Relaxed structures: RaO

Films of RaO with (110) faces were cut to different thicknesses. Each has the bulk's composition, and bare surfaces. The in-plane lattice was held at the bulk's, and all atoms relaxed.

RaO (Fm-3m), relaxed in HSE06 (VASP):
{"group": "Fm-3m", "cell": {"a": 5.713}, "sites": [["O", "4b", 0, 0, 0.5], ["Ra", "4a", 0, 0, 0]]}

The (110) surface of RaO (Fm-3m), 4.0 Å film, relaxed in HSE06 (VASP):
4
Lattice="4.0397 0 0 0 5.7129 0 0 0 15.0059" pbc="T T F"
Ra 2.02 2.856 6.525
O 2.02 0 7.044
O 0 2.856 7.962
Ra 0 0 8.481

The (110) surface of RaO (Fm-3m), 4.0 Å film, relaxed in PBEsol (VASP):
4
Lattice="4.012 0 0 0 5.6738 0 0 0 15.0059" pbc="T T F"
Ra 2.006 2.837 6.511
O 2.006 0 7.048
O 0 2.837 7.958
Ra 0 0 8.495

The (110) surface of RaO (Fm-3m), 4.0 Å film, relaxed in r2SCAN (VASP):
4
Lattice="4.0531 0 0 0 5.732 0 0 0 15.0059" pbc="T T F"
Ra 2.027 2.866 6.511
O 2.027 0 7.037
O 0 2.866 7.969
Ra 0 0 8.495

The (110) surface of RaO (Fm-3m), 10.0 Å film, relaxed in HSE06 (VASP):
10
Lattice="4.0397 0 0 0 5.7129 0 0 0 21.0237" pbc="T T F"
Ra 2.02 2.856 6.547
O 2.02 0 6.762
O 0 2.856 8.29
Ra 0 0 8.425
O 2.02 0 10.512
Ra 2.02 2.856 10.512
Ra 0 0 12.599
O 0 2.856 12.734
O 2.02 0 14.262
Ra 2.02 2.856 14.477

The (110) surface of RaO (Fm-3m), 10.0 Å film, relaxed in PBEsol (VASP):
10
Lattice="4.012 0 0 0 5.6738 0 0 0 21.0237" pbc="T T F"
Ra 2.006 2.837 6.563
O 2.006 0 6.798
O 0 2.837 8.303
Ra 0 0 8.453
O 2.006 0 10.512
Ra 2.006 2.837 10.512
Ra 0 0 12.571
O 0 2.837 12.72
O 2.006 0 14.226
Ra 2.006 2.837 14.461

The (110) surface of RaO (Fm-3m), 10.0 Å film, relaxed in r2SCAN (VASP):
10
Lattice="4.0531 0 0 0 5.732 0 0 0 21.0237" pbc="T T F"
Ra 2.027 2.866 6.525
O 2.027 0 6.751
O 0 2.866 8.289
Ra 0 0 8.427
O 2.027 0 10.512
Ra 2.027 2.866 10.512
Ra 0 0 12.596
O 0 2.866 12.735
O 2.027 0 14.273
Ra 2.027 2.866 14.498

The (110) surface of RaO (Fm-3m), 16.0 Å film, relaxed in HSE06 (VASP):
16
Lattice="4.0397 0 0 0 5.7129 0 0 0 27.0414" pbc="T T F"
Ra 2.02 2.856 6.419
O 2.02 0 6.782
O 0 2.856 8.035
Ra 0 0 8.366
Ra 2.02 2.856 10.474
O 2.02 0 10.745
O 0 2.856 12.241
Ra 0 0 12.5
Ra 2.02 2.856 14.542
O 2.02 0 14.8
O 0 2.856 16.297
Ra 0 0 16.568
Ra 2.02 2.856 18.675
O 2.02 0 19.006
O 0 2.856 20.259
Ra 0 0 20.622

The (110) surface of RaO (Fm-3m), 16.0 Å film, relaxed in PBEsol (VASP):
16
Lattice="4.012 0 0 0 5.6738 0 0 0 27.0414" pbc="T T F"
Ra 2.006 2.837 6.455
O 2.006 0 6.857
O 0 2.837 8.064
Ra 0 0 8.438
Ra 2.006 2.837 10.474
O 2.006 0 10.794
O 0 2.837 12.225
Ra 0 0 12.533
Ra 2.006 2.837 14.508
O 2.006 0 14.817
O 0 2.837 16.248
Ra 0 0 16.567
Ra 2.006 2.837 18.604
O 2.006 0 18.977
O 0 2.837 20.184
Ra 0 0 20.587

The (110) surface of RaO (Fm-3m), 16.0 Å film, relaxed in r2SCAN (VASP):
16
Lattice="4.0531 0 0 0 5.732 0 0 0 27.0414" pbc="T T F"
Ra 2.027 2.866 6.405
O 2.027 0 6.787
O 0 2.866 8.042
Ra 0 0 8.389
Ra 2.027 2.866 10.452
O 2.027 0 10.743
O 0 2.866 12.24
Ra 0 0 12.518
Ra 2.027 2.866 14.523
O 2.027 0 14.801
O 0 2.866 16.298
Ra 0 0 16.589
Ra 2.027 2.866 18.652
O 2.027 0 18.999
O 0 2.866 20.255
Ra 0 0 20.636

The (110) surface of RaO (Fm-3m), 22.1 Å film, relaxed in HSE06 (VASP):
22
Lattice="4.0397 0 0 0 5.7129 0 0 0 33.0592" pbc="T T F"
Ra 2.02 2.856 6.455
O 2.02 0 6.772
O 0 2.856 8.103
Ra 0 0 8.374
Ra 2.02 2.856 10.49
O 2.02 0 10.662
O 0 2.856 12.363
Ra 0 0 12.486
Ra 2.02 2.856 14.518
O 2.02 0 14.573
Ra 0 0 16.53
O 0 2.856 16.53
O 2.02 0 18.486
Ra 2.02 2.856 18.541
Ra 0 0 20.573
O 0 2.856 20.696
O 2.02 0 22.397
Ra 2.02 2.856 22.569
Ra 0 0 24.685
O 0 2.856 24.956
O 2.02 0 26.287
Ra 2.02 2.856 26.604

The (110) surface of RaO (Fm-3m), 22.1 Å film, relaxed in PBEsol (VASP):
22
Lattice="4.012 0 0 0 5.6738 0 0 0 33.0592" pbc="T T F"
Ra 2.006 2.837 6.487
O 2.006 0 6.838
O 0 2.837 8.129
Ra 0 0 8.436
Ra 2.006 2.837 10.501
O 2.006 0 10.705
O 0 2.837 12.366
Ra 0 0 12.515
Ra 2.006 2.837 14.52
O 2.006 0 14.588
Ra 0 0 16.53
O 0 2.837 16.53
O 2.006 0 18.472
Ra 2.006 2.837 18.539
Ra 0 0 20.544
O 0 2.837 20.694
O 2.006 0 22.354
Ra 2.006 2.837 22.558
Ra 0 0 24.623
O 0 2.837 24.93
O 2.006 0 26.221
Ra 2.006 2.837 26.573

The (110) surface of RaO (Fm-3m), 22.1 Å film, relaxed in r2SCAN (VASP):
22
Lattice="4.0531 0 0 0 5.732 0 0 0 33.0592" pbc="T T F"
Ra 2.027 2.866 6.397
O 2.027 0 6.731
O 0 2.866 8.067
Ra 0 0 8.352
Ra 2.027 2.866 10.44
O 2.027 0 10.626
O 0 2.866 12.336
Ra 0 0 12.471
Ra 2.027 2.866 14.498
O 2.027 0 14.559
Ra 0 0 16.53
O 0 2.866 16.53
O 2.027 0 18.5
Ra 2.027 2.866 18.561
Ra 0 0 20.588
O 0 2.866 20.723
O 2.027 0 22.433
Ra 2.027 2.866 22.619
Ra 0 0 24.707
O 0 2.866 24.992
O 2.027 0 26.328
Ra 2.027 2.866 26.662
